Relaxed crystal structures

MnSb4O12 (P1), relaxed in HSE06:
{"group": "P1", "cell": {"a": 4.991, "b": 5.418, "c": 7.435, "alpha": 95.47, "beta": 90.8, "gamma": 90.95}, "sites": [["Mn", "1a", -0.0003, 0.0019, 0], ["Sb", "1a", 0.0007, 0.3868, 0.32], ["Sb", "1a", 0.4939, 0.8576, 0.7858], ["Sb", "1a", 0.5075, 0.8641, 0.3093], ["Sb", "1a", 0.9875, 0.3916, 0.7896], ["O", "1a", 0.1474, 0.3781, 0.5623], ["O", "1a", 0.1679, 0.7047, 0.8894], ["O", "1a", 0.1754, 0.0503, 0.2219], ["O", "1a", 0.2819, 0.1571, 0.8833], ["O", "1a", 0.3105, 0.5594, 0.234], ["O", "1a", 0.3601, 0.8856, 0.5515], ["O", "1a", 0.6535, 0.5367, 0.7408], ["O", "1a", 0.6613, 0.863, 0.0447], ["O", "1a", 0.6891, 0.1823, 0.365], ["O", "1a", 0.8205, 0.6903, 0.372], ["O", "1a", 0.8329, 0.042, 0.7695], ["O", "1a", 0.889, 0.3237, 0.0466]]}

Mn6SbO12 (P-1), relaxed in HSE06:
{"group": "P-1", "cell": {"a": 5.758, "b": 5.989, "c": 6.054, "alpha": 101.77, "beta": 100.41, "gamma": 100.7}, "sites": [["Mn", "2i", 0.1367, 0.3047, 0.5957], ["Mn", "2i", 0.2884, 0.6226, 0.107], ["Mn", "2i", 0.3947, 0.8408, 0.6486], ["Sb", "1a", 0, 0, 0], ["O", "2i", 0.0608, 0.8981, 0.6914], ["O", "2i", 0.1097, 0.3133, 0.97], ["O", "2i", 0.1751, 0.6179, 0.3925], ["O", "2i", 0.3303, 0.9588, 0.1246], ["O", "2i", 0.3703, 0.5865, 0.8079], ["O", "2i", 0.3954, 0.1623, 0.5656]]}

Mn5O8 (C2/m), relaxed in PBE0:
{"group": "C2/m", "cell": {"a": 10.336, "b": 5.703, "c": 4.852, "beta": 108.74}, "sites": [["Mn", "2a", 0, 0, 0], ["Mn", "4h", 0, 0.2593, 0.5], ["Mn", "4i", 0.2818, 0, 0.8472], ["O", "4i", 0.1008, 0, 0.4028], ["O", "4i", 0.396, 0, 0.5662], ["O", "8j", 0.1085, 0.2247, 0.8916]]}

MnSb2O6 (P-31m), relaxed in HSE06:
{"group": "P-31m", "cell": {"a": 5.204, "c": 4.685}, "sites": [["Mn", "1a", 0, 0, 0], ["Sb", "2d", "1/3", "2/3", 0.5], ["O", "6k", 0.3582, 0, 0.2724]]}
